Relaxed point defects in Sc2Co3Ge5 (Cmc21)

Each is one defect in a periodic cell, named by the atoms that it adds and removes. Nearby atoms may have rearranged, and its site needn't be the most stable one. Unless it was free, the lattice is the bulk crystal's, which may come from another functional.

Sn in place of one Ge atom (Co24Ge39Sc16Sn), relaxed in r2SCAN:
80
Lattice="7.8294 0 6.4393 -7.8294 0 6.4393 -13.7015 -11.6989 0" pbc="T T T"
Co -1.961 -1.221 1.411
Co -9.78 -9.215 1.7
Ge -7.839 -4.96 1.866
Ge -3.907 -4.961 1.864
Ge -11.74 -10.618 2.141
Co -9.798 -5.15 3.229
Co -5.873 -5.154 3.221
Sc -3.914 -0.537 3.208
Sc -0.029 -0.509 3.219
Sc -11.745 -7.646 3.31
Sc -7.835 -7.628 3.313
Ge -5.874 -2.748 3.301
Ge -1.957 -2.746 3.312
Ge -13.701 -9.449 4.069
Ge -9.787 -9.446 4.06
Co -15.661 -10.467 4.624
Co -11.741 -10.478 4.614
Co -7.829 -10.462 4.622
Ge -7.832 -4.795 4.614
Ge -3.912 -4.794 4.612
Co -7.822 -2.477 4.913
Co -3.923 -2.476 4.913
Co -0.054 -2.474 4.951
Ge -13.701 -6.78 5.097
Ge -9.795 -6.735 5.075
Ge -5.873 -6.733 5.066
Ge -1.948 -6.734 5.072
Ge -5.871 -1.058 5.324
Ge -1.976 -1.068 5.371
Ge 1.957 -1.073 5.386
Sc -13.709 -11.157 6.434
Sc -9.781 -11.155 6.43
Sc -17.62 -11.137 6.426
Sc -5.864 -11.14 6.422
Co -7.83 -6.543 6.424
Co -3.912 -6.537 6.42
Ge -11.746 -8.953 6.524
Ge -15.654 -8.944 6.528
Ge -7.834 -8.944 6.528
Ge -3.911 -8.937 6.53
Co -11.744 -6.544 6.452
Co 0.001 -6.54 6.452
Sc -9.781 -4.065 6.541
Sc -5.872 -4.071 6.525
Sc -1.963 -4.065 6.54
Sc 1.956 -4.065 6.556
Ge -7.835 -2.22 7.261
Ge -3.906 -2.221 7.261
Ge -0.004 -2.244 7.295
Ge 3.915 -2.244 7.294
Co -5.87 -1.17 7.749
Ge -5.869 -6.95 7.808
Ge -13.702 -6.893 7.847
Ge -9.782 -6.905 7.832
Ge -1.963 -6.903 7.832
Co 1.956 -1.226 7.84
Co -1.955 -1.216 7.852
Co -13.695 -9.213 8.134
Co -9.796 -9.219 8.134
Co -5.874 -9.244 8.144
Ge -7.83 -5.002 8.288
Ge -3.913 -5.002 8.289
Ge -15.65 -10.601 8.585
Ge -11.746 -10.619 8.579
Ge -7.841 -10.608 8.582
Co -5.872 -5.322 9.639
Sc -0.004 -0.536 9.649
Sc -7.827 -7.643 9.748
Co -9.777 -5.15 9.665
Sn -5.872 -2.827 9.688
Sc -3.884 -0.512 9.66
Sc -11.739 -7.626 9.752
Ge -1.957 -2.746 9.752
Ge -13.705 -9.443 10.49
Ge -9.784 -9.448 10.491
Co -11.745 -10.456 11.046
Ge -7.817 -4.806 11.065
Ge -3.929 -4.808 11.066
Co -3.861 -2.475 11.391
Ge -1.939 -1.067 11.811
